Relaxed point defects in Zn5Mg3Pt4O16 (P2)

Each is one defect in a periodic cell, named by the atoms that it adds and removes. Nearby atoms may have rearranged, and its site needn't be the most stable one. Unless it was free, the lattice is the bulk crystal's, which may come from another functional.

Zn in place of one Pt atom (Mg12O64Pt15Zn21, charge -1, atomic moments summing to 0.9 μB), loosely relaxed in r2SCAN:
112
Lattice="0 12.0089 0 -6.0161 6.0045 -8.5191 -6.0395 6.0045 8.5147" pbc="T T T"
O -6.119 7.547 -6.418
Pt -7.49 9.015 -6.388
Mg -7.464 12.013 -6.39
O -6.124 13.553 -6.441
Pt -7.5 15.023 -6.387
Mg -7.46 18.022 -6.39
O -6.109 10.482 -6.322
O -6.121 16.485 -6.309
Zn -4.462 7.517 -5.335
Zn -4.514 13.514 -5.324
O -7.533 9.152 -4.362
O -7.537 15.165 -4.368
Pt -3.013 4.546 -4.256
Mg -6.021 10.582 -4.265
Pt -3.013 10.554 -4.263
O -7.557 11.921 -4.341
Mg -6.027 16.587 -4.259
O -7.563 17.932 -4.335
O -4.492 5.915 -4.184
O -4.511 9.16 -4.155
O -4.484 11.927 -4.19
O -4.514 15.156 -4.161
Zn -7.533 7.51 -3.2
Zn -7.586 13.521 -3.189
O -3.148 4.499 -2.228
O -9.16 10.493 -2.247
O -5.926 10.481 -2.215
O -3.139 10.509 -2.234
O -9.168 16.511 -2.237
O -5.938 16.486 -2.201
Mg -4.583 6.008 -2.135
O -5.924 7.549 -2.081
Pt -4.548 9.018 -2.136
Mg -4.587 12.016 -2.134
O -9.186 13.558 -2.089
O -5.93 13.55 -2.105
Pt -4.558 15.017 -2.135
O -3.146 7.516 -2.029
O -3.149 13.521 -2.03
O -9.175 19.52 -2.032
Zn -1.491 4.482 -1.079
Zn -7.512 10.512 -1.059
Zn -1.476 10.511 -1.079
Zn -7.533 16.449 -1.046
O -4.463 6.07 -0.083
O -4.496 8.88 -0.112
O -10.524 12.037 -0.093
O -4.473 12.089 -0.083
O -10.541 14.892 -0.149
O -4.511 14.871 -0.116
O -10.494 18.075 -0.082
O -10.526 20.873 -0.12
Zn -6.032 7.372 -0.001
Pt -3.017 7.469 -0.003
Zn -11.991 13.378 0.021
Zn -9.044 13.372 -0.003
Zn -6.096 13.373 -0.028
Pt -3.017 13.475 -0.003
Pt -9.044 19.469 -0.006
O -1.525 2.864 0.113
O -1.57 6.07 0.077
O -7.563 8.864 0.111
O -1.538 8.881 0.108
O -7.564 12.034 0.086
O -1.558 12.091 0.078
O -7.55 14.889 0.138
O -7.595 18.075 0.073
Zn -10.554 16.45 1.037
Zn -4.555 10.511 1.075
Zn -4.542 16.491 1.074
Zn -10.573 22.522 1.051
O -2.886 7.518 2.023
O -2.883 13.524 2.025
O -8.912 19.522 2.022
O -6.131 7.545 2.081
Pt -7.51 9.014 2.132
Mg -7.517 12.033 2.109
O -8.903 13.557 2.079
O -6.139 13.553 2.085
Pt -7.524 15.009 2.116
Mg -7.475 18.013 2.124
O -2.885 4.503 2.223
O -8.927 10.494 2.237
O -6.134 10.481 2.218
O -2.892 10.512 2.23
O -8.918 16.513 2.227
O -6.125 16.49 2.198
Zn -4.522 7.509 3.208
Zn -4.533 13.512 3.189
O -7.553 9.149 4.159
O -7.572 11.912 4.192
O -7.555 15.158 4.153
Mg -6.033 16.583 4.249
O -7.572 17.928 4.179
Pt -3.018 4.546 4.251
O -4.498 5.908 4.319
Mg -6.039 10.58 4.262
Pt -3.02 10.555 4.258
O -4.499 11.924 4.329
O -4.515 9.153 4.36
O -4.517 15.154 4.352
Zn -7.539 7.507 5.32
Zn -7.547 13.514 5.302
O -5.945 10.486 6.312
O -5.936 16.487 6.293
Mg -4.556 6.027 6.403
O -5.933 7.549 6.426
Pt -4.549 9.006 6.396
Mg -4.596 12.008 6.386
O -5.94 13.55 6.431
Pt -4.559 15.017 6.378
Zn -6.04 13.376 8.512

Pt in place of one O atom (Mg12O63Pt17Zn20, charge +2), loosely relaxed in r2SCAN:
112
Lattice="0 12.0089 0 -6.0161 6.0045 -8.5191 -6.0395 6.0045 8.5147" pbc="T T T"
O -6.112 13.546 -6.45
O -6.106 7.563 -6.435
Pt -7.494 9.014 -6.392
Mg -7.441 11.995 -6.401
Pt -7.474 15.005 -6.379
Mg -7.403 18.033 -6.374
O -6.108 10.464 -6.31
O -6.102 16.474 -6.315
Zn -4.51 7.513 -5.311
Zn -4.509 13.509 -5.322
O -7.556 9.169 -4.37
Mg -6.033 10.584 -4.263
Pt -3.017 10.558 -4.253
O -7.567 11.928 -4.34
O -7.515 15.155 -4.344
Mg -6.006 16.572 -4.262
O -7.536 17.925 -4.316
O -4.467 5.9 -4.216
O -4.494 11.922 -4.193
O -4.498 15.14 -4.167
Pt -9.004 16.56 -4.238
O -4.481 9.167 -4.146
Zn -7.612 19.54 -3.252
Zn -7.544 13.505 -3.196
O -3.118 4.461 -2.26
O -9.207 10.52 -2.256
Mg -4.511 5.957 -2.192
O -5.94 7.475 -2.191
O -5.974 10.466 -2.217
O -3.197 10.465 -2.221
O -9.192 16.509 -2.231
O -5.917 16.483 -2.204
Pt -4.621 8.96 -2.095
Mg -4.604 11.995 -2.143
O -5.933 13.545 -2.068
Pt -4.548 15.002 -2.142
O -9.212 19.526 -2.053
O -3.18 7.505 -2.005
O -9.187 13.519 -2.027
O -3.152 13.503 -2.036
Zn -1.483 4.469 -1.09
Zn -7.579 10.546 -1.106
Zn -1.529 10.473 -1.076
Zn -7.547 16.406 -1.137
Zn -6.161 7.01 -0.292
O -4.463 6.003 -0.118
O -10.499 12.072 -0.086
O -4.474 12.114 -0.068
O -10.539 14.877 -0.128
O -4.486 14.875 -0.124
O -10.512 18.074 -0.096
O -10.541 20.875 -0.136
Pt -3.041 7.437 0.018
Zn -0.023 7.367 -0.023
Zn -6.072 13.429 -0.025
Pt -9.062 13.471 -0.001
Pt -3.003 13.476 -0.016
Pt -9.081 19.469 -0.029
O -1.536 2.863 0.109
O -1.543 6.039 0.055
O -7.621 8.9 0.064
O -1.559 8.852 0.125
O -7.609 12.085 0.089
O -1.574 12.068 0.082
O -7.582 14.876 0.114
O -7.695 17.997 0.073
Pt -4.919 9.08 0.41
Zn -10.577 22.492 1.048
Zn -10.565 16.494 1.059
Zn -4.523 16.46 1.089
Zn -4.467 11.244 1.617
O -5.946 7.76 1.83
O -2.839 7.479 2.04
O -8.927 13.543 2.028
O -2.894 13.511 2.02
O -8.886 19.541 1.993
Pt -7.51 9.03 2.073
Mg -7.537 12.05 2.143
O -6.126 13.548 2.068
Pt -7.512 15.029 2.132
Mg -7.508 18.005 2.107
O -2.882 4.5 2.223
O -8.927 10.462 2.217
O -6.169 10.543 2.216
O -8.923 16.51 2.241
O -6.139 16.515 2.188
O -2.813 10.555 2.288
Zn -4.405 7.525 3.242
Zn -4.532 13.599 3.225
O -7.536 9.132 4.109
O -7.583 17.952 4.148
Pt -3.035 4.57 4.245
Pt -9.041 10.531 4.24
O -7.588 11.925 4.186
O -4.491 11.91 4.247
O -7.557 15.164 4.156
O -4.52 5.934 4.316
O -4.511 9.166 4.346
Mg -6.061 10.576 4.282
Mg -6.058 16.602 4.255
O -4.544 15.194 4.352
Zn -7.569 13.522 5.324
Zn -7.553 19.519 5.316
O -5.941 10.483 6.295
O -5.972 16.496 6.31
Mg -4.616 6.014 6.381
O -5.952 7.55 6.43
Pt -4.575 9.011 6.376
Mg -4.612 12.013 6.365
O -5.951 13.55 6.416
Pt -4.594 15.031 6.369
Zn -6.043 7.367 8.506

Pt in place of one O atom (Mg12O63Pt17Zn20, charge -2, atomic moments summing to 1.8 μB), loosely relaxed in r2SCAN:
112
Lattice="0 12.0089 0 -6.0161 6.0045 -8.5191 -6.0395 6.0045 8.5147" pbc="T T T"
O -6.092 7.563 -6.465
Pt -7.486 9.016 -6.397
O -6.167 13.54 -6.443
Pt -7.481 15.034 -6.375
Mg -7.372 18.055 -6.385
O -6.137 10.486 -6.315
O -6.076 16.491 -6.325
Zn -4.473 7.521 -5.344
Zn -4.562 13.483 -5.338
O -7.567 9.145 -4.371
O -7.568 11.913 -4.359
O -4.511 9.159 -4.335
Mg -6.021 10.546 -4.287
Pt -3.035 10.533 -4.284
O -7.496 15.172 -4.336
Mg -5.986 16.598 -4.272
O -7.51 17.954 -4.311
O -4.464 5.926 -4.206
O -4.508 11.907 -4.194
O -4.496 15.157 -4.187
Pt -8.978 16.582 -4.22
Zn -7.561 7.536 -3.175
Zn -7.536 13.496 -3.228
O -3.13 4.509 -2.252
O -5.997 10.522 -2.28
O -3.186 10.511 -2.262
O -9.184 10.487 -2.229
Mg -4.602 12.006 -2.163
Pt -4.544 15.042 -2.164
O -9.176 16.497 -2.211
O -5.921 16.508 -2.219
Mg -4.562 6.046 -2.138
O -5.974 7.514 -2.084
Pt -4.626 9.04 -2.096
O -5.924 13.573 -2.124
O -3.136 13.556 -2.066
O -9.224 19.516 -2.065
O -3.2 7.568 -1.995
O -9.167 13.498 -2.047
Zn -1.46 4.487 -1.097
Zn -1.565 10.479 -1.079
Zn -7.519 16.466 -1.1
Zn -7.475 10.411 -1.036
O -4.502 6.053 -0.088
O -10.48 12.04 -0.097
O -4.448 12.227 -0.139
Zn -6.058 13.427 -0.067
O -10.518 14.846 -0.131
O -4.472 14.936 -0.144
O -10.591 17.991 -0.13
O -10.595 20.832 -0.126
Zn -6.127 7.218 -0.034
Zn -0.089 7.316 -0.032
Pt -3.098 7.531 0.042
Zn -12.034 13.363 -0.026
Pt -9.029 13.43 -0.019
Pt -2.978 13.545 -0.05
Pt -9.146 19.391 -0.019
O -1.458 2.883 0.105
O -1.504 5.959 0.082
O -7.712 8.79 0.106
O -1.551 8.892 0.132
O -7.563 12.049 0.058
O -1.571 12.095 0.061
O -7.556 14.856 0.096
O -7.682 18.002 0.081
Pt -4.962 9.326 0.362
Zn -10.592 16.467 1.068
Zn -4.551 16.529 1.08
Zn -10.522 22.453 1.059
Zn -4.341 11.34 1.532
O -8.88 13.466 1.998
O -2.891 13.512 1.997
O -9.097 19.309 1.974
Mg -1.485 5.999 2.084
O -6.211 7.426 2.15
O -2.873 7.532 2.078
Pt -7.541 8.955 2.138
Mg -7.442 11.972 2.105
O -6.096 13.534 2.062
Pt -7.503 14.984 2.123
Mg -7.564 17.98 2.145
O -2.904 4.486 2.237
O -8.9 10.511 2.216
O -5.955 10.604 2.206
O -8.931 16.443 2.207
O -6.152 16.473 2.206
O -2.753 10.614 2.321
Zn -4.549 7.53 3.146
Zn -4.526 13.584 3.229
O -7.566 15.138 4.144
O -7.525 9.163 4.179
Pt -9.03 10.556 4.24
Mg -6.01 10.561 4.224
O -7.554 11.926 4.178
O -7.591 17.917 4.202
Pt -3.032 4.555 4.261
O -4.508 5.925 4.324
O -4.452 11.938 4.309
Mg -6.065 16.603 4.259
O -4.466 9.163 4.351
O -4.547 15.184 4.359
Zn -7.534 7.516 5.284
Zn -7.629 13.514 5.343
O -5.926 10.457 6.254
O -5.976 16.492 6.318
Mg -4.594 5.989 6.372
O -5.927 7.527 6.415
Pt -4.552 8.995 6.367
Mg -4.622 12.002 6.368
O -5.972 13.541 6.4
Pt -4.601 15.013 6.379

Pt in place of one O atom (Mg12O63Pt17Zn20, charge -4), loosely relaxed in r2SCAN:
112
Lattice="0 12.0089 0 -6.0161 6.0045 -8.5191 -6.0395 6.0045 8.5147" pbc="T T T"
O -6.051 7.567 -6.467
O -6.185 13.515 -6.454
Pt -7.462 9.012 -6.397
Pt -7.456 15.025 -6.377
Mg -7.302 18.058 -6.386
O -6.123 10.487 -6.291
O -6.029 16.476 -6.33
Zn -4.423 7.506 -5.344
Zn -4.58 13.478 -5.343
O -7.56 9.132 -4.37
O -4.499 9.137 -4.352
O -7.567 11.903 -4.368
Mg -6.008 10.526 -4.291
Pt -3.039 10.509 -4.272
O -7.456 15.162 -4.335
Mg -5.954 16.593 -4.274
O -7.464 17.961 -4.304
O -4.447 5.925 -4.193
Pt -9.042 10.545 -4.247
O -4.509 11.894 -4.178
O -4.478 15.154 -4.202
Pt -8.931 16.581 -4.21
Zn -7.557 7.541 -3.159
Zn -7.528 13.471 -3.238
O -3.113 4.514 -2.252
O -6.024 10.533 -2.313
O -9.178 10.466 -2.22
O -3.196 10.515 -2.243
Mg -4.608 12.006 -2.184
Pt -4.529 15.049 -2.179
O -9.145 16.485 -2.209
O -5.912 16.508 -2.222
Mg -4.569 6.056 -2.106
Pt -4.656 9.048 -2.064
O -5.914 13.583 -2.138
O -3.108 13.582 -2.097
O -9.216 19.535 -2.073
O -5.994 7.518 -2.041
O -3.222 7.576 -1.979
O -9.149 13.495 -2.045
Zn -1.413 4.472 -1.132
Zn -1.566 10.482 -1.086
Zn -7.497 16.458 -1.085
Zn -7.35 10.342 -0.914
O -4.411 12.254 -0.212
O -4.442 14.953 -0.158
O -10.639 17.919 -0.212
O -4.529 6.067 -0.062
Zn -0.138 7.273 -0.056
O -10.466 12.026 -0.095
Zn -6.024 13.413 -0.062
Pt -2.934 13.563 -0.081
O -10.512 14.86 -0.137
O -10.638 20.786 -0.125
Zn -6.123 7.272 0.046
Zn -11.997 13.375 -0.034
Pt -9.004 13.42 -0.013
Pt -9.2 19.312 -0.015
O -1.408 2.883 0.106
O -1.457 5.866 0.097
Pt -3.149 7.583 0.066
O -1.566 8.916 0.135
O -7.521 12.039 0.058
O -1.536 12.098 0.053
O -7.522 14.844 0.11
O -7.68 17.981 0.074
O -7.813 8.722 0.156
Pt -5.165 9.519 0.398
Zn -10.474 22.416 1.038
Zn -10.584 16.506 1.084
Zn -4.553 16.534 1.086
Zn -4.136 11.418 1.464
O -9.347 18.903 1.904
O -8.836 13.429 2.004
O -2.863 13.491 1.982
Mg -1.502 5.989 2.065
O -2.884 7.557 2.103
Mg -7.362 11.93 2.085
O -6.053 13.556 2.055
Pt -7.486 14.964 2.139
Mg -7.619 17.966 2.148
O -2.901 4.469 2.24
O -6.246 7.375 2.179
Pt -7.576 8.922 2.157
O -8.876 10.521 2.214
O -5.728 10.808 2.216
O -8.928 16.362 2.226
O -6.156 16.471 2.213
O -2.666 10.625 2.337
Zn -4.575 7.535 3.131
Zn -4.513 13.547 3.243
O -7.486 9.187 4.18
Pt -9.003 10.56 4.236
Mg -5.951 10.557 4.164
O -7.524 11.927 4.178
O -7.559 15.121 4.161
O -7.593 17.901 4.217
O -4.499 5.917 4.329
O -4.421 9.158 4.338
Mg -6.062 16.604 4.26
O -4.382 11.957 4.361
O -4.543 15.177 4.361
Zn -7.505 7.532 5.242
Zn -7.653 13.5 5.364
O -5.908 10.44 6.196
Mg -4.616 11.997 6.346
O -5.976 16.491 6.316
Mg -4.57 5.976 6.376
O -5.905 7.521 6.399
Pt -4.53 8.995 6.358
O -5.981 13.529 6.39
Pt -4.602 15.006 6.383

Pt in place of one O atom (Mg12O63Pt17Zn20, charge +1, atomic moments summing to 0.9 μB), loosely relaxed in r2SCAN:
112
Lattice="0 12.0089 0 -6.0161 6.0045 -8.5191 -6.0395 6.0045 8.5147" pbc="T T T"
O -6.107 7.558 -6.444
Pt -7.49 9.018 -6.393
Mg -7.439 11.995 -6.404
O -6.115 13.552 -6.445
Pt -7.481 15.009 -6.378
Mg -7.415 18.041 -6.384
O -6.104 10.47 -6.315
O -6.109 16.483 -6.32
Zn -4.506 7.531 -5.32
Zn -4.516 13.51 -5.316
O -7.554 9.163 -4.37
Mg -6.021 10.571 -4.266
Pt -3.02 10.555 -4.252
O -7.561 11.92 -4.342
O -7.52 15.161 -4.345
Mg -6.011 16.585 -4.267
O -7.545 17.929 -4.324
O -4.469 5.909 -4.222
O -4.489 9.166 -4.194
O -4.493 11.925 -4.191
O -4.504 15.151 -4.17
Pt -9.013 16.562 -4.242
Zn -7.538 13.503 -3.209
Zn -7.596 19.536 -3.244
O -3.118 4.476 -2.258
O -9.199 10.516 -2.251
Mg -4.505 5.985 -2.201
O -5.938 7.479 -2.192
O -5.975 10.484 -2.225
O -3.194 10.485 -2.219
O -9.192 16.508 -2.232
O -5.92 16.5 -2.206
Pt -4.61 8.988 -2.1
Mg -4.606 12.005 -2.139
O -5.934 13.561 -2.085
Pt -4.548 15.018 -2.145
O -3.174 7.528 -1.996
O -9.181 13.517 -2.034
O -3.153 13.521 -2.039
O -9.207 19.524 -2.045
Zn -1.479 4.471 -1.088
Zn -7.562 10.529 -1.097
Zn -1.535 10.475 -1.072
Zn -7.551 16.405 -1.138
Zn -6.167 6.95 -0.303
O -4.442 5.988 -0.126
O -10.495 12.075 -0.091
O -4.474 12.153 -0.079
O -10.532 14.879 -0.129
O -4.49 14.893 -0.127
O -10.513 18.07 -0.093
O -10.538 20.883 -0.13
Pt -3.017 7.428 0.021
Zn -0.021 7.364 -0.019
Zn -6.068 13.428 -0.027
Pt -9.055 13.472 -0.007
Pt -3.003 13.503 -0.017
Pt -9.085 19.47 -0.018
O -1.51 2.868 0.107
O -1.515 6.02 0.063
O -7.626 8.896 0.08
O -1.549 8.854 0.126
O -7.603 12.084 0.088
O -1.58 12.076 0.076
O -7.576 14.879 0.114
O -7.719 17.978 0.089
Pt -4.943 8.971 0.38
Zn -10.556 16.491 1.066
Zn -4.521 16.465 1.097
Zn -10.575 22.502 1.052
Zn -4.476 11.118 1.497
O -6.028 7.684 1.92
O -8.92 13.543 2.019
O -2.889 13.525 2.016
O -8.903 19.536 2.005
O -2.84 7.475 2.054
Pt -7.532 9.033 2.096
Mg -7.528 12.051 2.145
O -6.131 13.556 2.077
Pt -7.514 15.033 2.134
Mg -7.494 18.024 2.128
O -2.88 4.501 2.227
O -8.934 10.489 2.219
O -6.178 10.541 2.233
O -8.917 16.52 2.241
O -6.136 16.513 2.196
O -2.818 10.56 2.286
Zn -4.446 7.515 3.221
Zn -4.529 13.58 3.213
O -7.544 9.142 4.128
Pt -3.029 4.561 4.248
Pt -9.044 10.54 4.239
O -7.59 11.935 4.194
O -7.557 15.167 4.156
O -7.577 17.952 4.165
O -4.514 5.927 4.319
O -4.514 9.163 4.343
Mg -6.058 10.583 4.28
O -4.492 11.917 4.271
Mg -6.056 16.6 4.261
O -4.54 15.186 4.354
Zn -7.575 13.532 5.331
Zn -7.554 19.522 5.317
O -5.936 10.479 6.293
O -5.968 16.494 6.315
Mg -4.61 6.011 6.379
O -5.946 7.547 6.426
Pt -4.568 9.009 6.373
Mg -4.612 12.014 6.37
O -5.95 13.553 6.42
Pt -4.586 15.029 6.374
Zn -6.042 7.368 8.504

Pt in place of one O atom (Mg12O63Pt17Zn20, charge -1, atomic moments summing to 0.9 μB), loosely relaxed in r2SCAN:
112
Lattice="0 12.0089 0 -6.0161 6.0045 -8.5191 -6.0395 6.0045 8.5147" pbc="T T T"
O -6.093 7.57 -6.458
Pt -7.486 9.019 -6.39
Mg -7.49 12.001 -6.414
O -6.162 13.536 -6.448
Pt -7.481 15.026 -6.379
Mg -7.377 18.056 -6.382
O -6.129 10.486 -6.312
O -6.084 16.485 -6.328
Zn -4.48 7.526 -5.337
Zn -4.558 13.484 -5.336
O -7.565 9.15 -4.365
Pt -3.037 10.536 -4.268
Mg -6.032 10.556 -4.265
O -7.571 11.915 -4.347
O -7.499 15.17 -4.344
Mg -5.989 16.596 -4.274
O -7.515 17.952 -4.313
O -4.463 5.928 -4.208
O -4.523 9.149 -4.248
O -4.513 11.905 -4.183
O -4.496 15.157 -4.186
Pt -8.983 16.579 -4.229
Zn -7.559 7.535 -3.178
Zn -7.538 13.504 -3.222
O -3.13 4.511 -2.255
Mg -4.56 6.035 -2.152
O -9.198 10.493 -2.234
O -5.985 10.51 -2.23
O -3.183 10.514 -2.244
Mg -4.599 12.019 -2.157
Pt -4.546 15.044 -2.163
O -9.181 16.498 -2.221
O -5.924 16.509 -2.22
O -5.956 7.522 -2.091
Pt -4.605 9.036 -2.09
O -5.926 13.578 -2.122
O -3.134 13.563 -2.061
O -9.221 19.519 -2.067
O -3.182 7.561 -1.992
O -9.173 13.503 -2.043
Zn -1.475 4.49 -1.102
Zn -7.537 10.429 -1.053
Zn -1.553 10.486 -1.067
Zn -7.529 16.455 -1.112
O -4.484 6.049 -0.096
Zn -6.141 7.197 -0.058
O -10.485 12.046 -0.095
O -4.448 12.231 -0.141
Zn -6.062 13.435 -0.068
O -10.517 14.851 -0.13
O -4.471 14.937 -0.145
O -10.581 18.002 -0.129
O -10.582 20.839 -0.128
Zn -0.064 7.327 -0.03
Pt -3.066 7.492 0.031
Zn -12.039 13.368 -0.022
Pt -9.039 13.438 -0.017
Pt -2.98 13.547 -0.046
Pt -9.139 19.397 -0.022
O -1.468 2.895 0.109
O -1.559 6.009 0.072
O -7.693 8.796 0.093
O -1.547 8.871 0.127
O -7.578 12.059 0.053
O -1.574 12.101 0.068
O -7.565 14.858 0.099
O -7.688 17.995 0.075
Pt -4.837 9.229 0.378
Zn -10.581 16.471 1.072
Zn -4.55 16.518 1.086
Zn -10.523 22.459 1.063
Zn -4.346 11.339 1.517
O -8.89 13.477 2.003
O -2.892 13.518 1.998
O -9.093 19.314 1.97
O -6.194 7.439 2.123
O -2.871 7.515 2.063
Pt -7.54 8.957 2.128
Mg -7.449 11.977 2.098
O -6.1 13.534 2.057
Pt -7.505 14.987 2.125
Mg -7.559 17.983 2.142
O -2.9 4.49 2.236
O -8.901 10.509 2.214
O -5.957 10.587 2.156
O -8.936 16.444 2.224
O -6.153 16.477 2.205
O -2.761 10.603 2.31
Zn -4.551 7.514 3.162
Zn -4.53 13.588 3.228
O -7.569 15.139 4.149
O -7.527 9.162 4.169
Pt -9.03 10.556 4.236
Mg -6.012 10.557 4.213
O -7.55 11.92 4.164
O -7.599 17.916 4.197
Pt -3.037 4.556 4.26
O -4.513 5.922 4.328
O -4.472 9.16 4.347
O -4.46 11.933 4.296
Mg -6.069 16.6 4.26
O -4.55 15.184 4.359
Zn -7.535 7.519 5.285
Zn -7.603 13.507 5.322
O -5.934 10.465 6.261
O -5.978 16.49 6.32
Mg -4.605 5.996 6.375
O -5.935 7.533 6.42
Pt -4.559 9 6.368
Mg -4.618 12.003 6.359
O -5.969 13.538 6.405
Pt -4.604 15.014 6.378

Pt in place of one O atom (Mg12O63Pt17Zn20, charge -3, atomic moments summing to 0.9 μB), loosely relaxed in r2SCAN:
112
Lattice="0 12.0089 0 -6.0161 6.0045 -8.5191 -6.0395 6.0045 8.5147" pbc="T T T"
O -6.058 7.573 -6.471
Pt -7.464 9.018 -6.396
O -6.174 13.517 -6.449
Pt -7.459 15.028 -6.377
Mg -7.317 18.061 -6.384
O -6.122 10.492 -6.302
O -6.04 16.48 -6.333
Zn -4.433 7.517 -5.344
Zn -4.573 13.465 -5.328
O -7.56 9.134 -4.369
O -7.563 11.897 -4.355
O -4.513 9.138 -4.315
Mg -6.013 10.523 -4.266
Pt -3.039 10.512 -4.261
O -7.462 15.164 -4.339
Mg -5.958 16.595 -4.276
O -7.472 17.958 -4.307
O -4.447 5.927 -4.199
O -4.515 11.884 -4.165
O -4.479 15.153 -4.199
Pt -8.94 16.581 -4.218
Zn -7.553 7.534 -3.165
Zn -7.526 13.482 -3.236
O -3.115 4.517 -2.257
O -9.184 10.472 -2.225
O -6.014 10.517 -2.244
O -3.192 10.507 -2.236
Mg -4.602 12.006 -2.174
Pt -4.529 15.05 -2.177
O -9.152 16.485 -2.213
O -5.912 16.508 -2.222
Mg -4.566 6.052 -2.123
O -5.911 13.583 -2.137
O -3.107 13.583 -2.093
O -9.212 19.535 -2.073
O -5.984 7.516 -2.043
O -3.202 7.567 -1.977
Pt -4.638 9.041 -2.04
O -9.152 13.492 -2.049
Zn -1.432 4.502 -1.125
Zn -1.565 10.483 -1.078
Zn -7.503 16.453 -1.093
Zn -7.484 10.35 -0.996
O -4.402 12.26 -0.208
O -4.444 14.953 -0.158
O -10.623 17.94 -0.19
O -4.515 6.064 -0.07
O -10.463 12.033 -0.102
Zn -6.027 13.415 -0.065
Pt -2.939 13.57 -0.081
O -10.488 14.848 -0.13
O -10.614 20.803 -0.124
Zn -6.142 7.251 0.016
Zn -0.104 7.289 -0.039
O -7.544 12.039 0.039
Zn -12.005 13.376 -0.033
Pt -9.008 13.42 -0.022
Pt -9.183 19.33 -0.019
O -1.421 2.899 0.106
O -1.522 5.944 0.086
Pt -3.115 7.543 0.06
O -7.765 8.738 0.135
O -1.558 8.897 0.132
O -1.544 12.107 0.053
O -7.53 14.838 0.101
O -7.686 17.977 0.074
Pt -4.983 9.384 0.481
Zn -10.565 16.503 1.095
Zn -4.554 16.532 1.089
Zn -10.481 22.433 1.05
Zn -4.168 11.446 1.48
O -9.308 18.96 1.917
O -8.847 13.431 1.996
O -6.064 13.542 2.044
O -2.868 13.501 1.977
Mg -1.487 5.989 2.084
O -2.869 7.537 2.094
Pt -7.566 8.93 2.146
Mg -7.374 11.931 2.078
Pt -7.486 14.96 2.131
O -2.898 4.474 2.239
O -6.244 7.38 2.164
O -8.877 10.518 2.209
O -5.755 10.772 2.181
O -8.929 16.373 2.236
O -6.156 16.467 2.209
Mg -7.611 17.962 2.152
O -2.68 10.623 2.329
Zn -4.572 7.53 3.122
Zn -4.523 13.55 3.237
O -7.493 9.179 4.168
Pt -9.005 10.558 4.23
Mg -5.958 10.554 4.16
O -7.525 11.921 4.165
O -7.561 15.12 4.155
O -7.594 17.895 4.219
Pt -3.03 4.541 4.264
O -4.502 5.916 4.323
O -4.431 9.157 4.345
Mg -6.065 16.597 4.258
O -4.398 11.949 4.352
O -4.545 15.173 4.358
Zn -7.507 7.528 5.245
Zn -7.635 13.494 5.345
O -5.911 10.447 6.218
Mg -4.609 11.997 6.349
O -5.977 16.488 6.32
Mg -4.584 5.983 6.368
O -5.909 7.526 6.406
Pt -4.534 8.994 6.363
O -5.975 13.529 6.395
Pt -4.605 15.004 6.382

Pt in place of one Mg atom (Mg11O64Pt17Zn20, charge +2), loosely relaxed in r2SCAN:
112
Lattice="0 12.0089 0 -6.0161 6.0045 -8.5191 -6.0395 6.0045 8.5147" pbc="T T T"
O -6.134 7.546 -6.46
O -6.14 13.523 -6.44
Pt -7.497 15.012 -6.384
Mg -7.463 18.002 -6.396
O -6.114 10.489 -6.296
O -6.113 16.476 -6.314
Zn -4.518 7.436 -5.391
Zn -4.522 13.586 -5.385
O -7.519 9.164 -4.36
O -7.537 15.15 -4.358
Pt -6.022 10.563 -4.262
O -7.537 11.901 -4.33
Pt -9.033 16.557 -4.259
Mg -6.02 16.58 -4.263
O -7.557 17.934 -4.338
O -4.484 5.924 -4.188
O -4.525 9.165 -4.165
O -4.503 11.901 -4.194
O -4.502 15.15 -4.166
Zn -7.519 13.589 -3.138
Zn -7.525 19.443 -3.132
O -3.147 4.495 -2.243
O -9.179 10.508 -2.25
O -5.927 10.491 -2.227
O -3.133 10.5 -2.232
O -9.169 16.51 -2.237
O -5.927 16.476 -2.211
Mg -4.579 5.993 -2.129
O -5.91 7.547 -2.064
Pt -4.526 8.999 -2.107
Mg -4.536 12.026 -2.087
O -5.902 13.524 -2.083
Pt -4.543 15.012 -2.141
O -3.149 7.522 -2.021
O -9.169 13.517 -2.034
O -3.135 13.516 -2.039
O -9.176 19.527 -2.029
Zn -1.502 4.485 -1.109
Zn -1.477 10.483 -1.066
Zn -7.522 16.495 -1.082
Zn -7.608 10.5 -1.038
O -4.461 6.064 -0.081
O -4.485 8.872 -0.112
O -10.48 12.073 -0.084
O -4.459 12.06 -0.069
O -10.525 14.879 -0.111
O -4.491 14.871 -0.123
O -10.496 18.086 -0.083
O -10.528 20.884 -0.122
Zn -6.027 7.356 0.013
Pt -3.014 7.457 0.003
Zn -6.018 13.383 0.009
Pt -9.037 13.473 -0.005
Pt -3.013 13.46 -0.011
Pt -9.045 19.478 -0.006
O -1.542 2.868 0.107
O -1.568 6.056 0.064
O -7.558 8.876 0.102
O -1.536 8.867 0.118
O -7.586 12.082 0.072
O -1.566 12.068 0.076
O -7.555 14.88 0.113
O -7.602 18.078 0.073
Zn -10.474 16.504 1.028
Zn -4.523 10.49 1.105
Zn -4.548 16.488 1.06
Zn -10.557 22.501 1.072
O -2.891 7.513 2.032
O -8.907 13.525 2.019
O -2.877 13.528 2.015
O -8.912 19.523 2.022
Pt -1.5 2.997 2.102
Mg -1.489 6.021 2.082
O -6.135 7.547 2.077
Pt -7.508 9.016 2.127
Mg -7.474 12.012 2.131
O -6.13 13.551 2.079
Pt -7.5 15.018 2.13
Mg -7.468 18.021 2.12
O -2.893 4.497 2.226
O -8.911 10.508 2.227
O -6.13 10.479 2.2
O -2.878 10.501 2.238
O -8.903 16.515 2.24
O -6.126 16.486 2.204
Zn -4.537 7.528 3.191
Zn -4.53 13.503 3.193
O -7.551 9.155 4.149
Pt -3.053 4.549 4.248
Pt -9.047 10.553 4.25
O -7.575 11.924 4.184
O -7.547 15.166 4.16
O -7.57 17.929 4.185
O -4.496 5.92 4.322
Mg -6.032 10.58 4.255
O -4.489 11.924 4.324
Pt -9.01 16.555 4.262
Mg -6.032 16.588 4.254
O -4.512 9.154 4.361
O -4.516 15.167 4.351
Zn -7.527 7.529 5.316
Zn -7.535 13.503 5.317
O -5.935 10.479 6.31
O -5.938 16.487 6.305
Mg -4.597 6.011 6.388
O -5.931 7.547 6.433
Pt -4.557 9.017 6.382
Mg -4.592 12.011 6.379
O -5.936 13.55 6.431
Pt -4.568 15.017 6.381
Zn -6.039 7.355 8.496
Zn -6.048 13.384 8.501
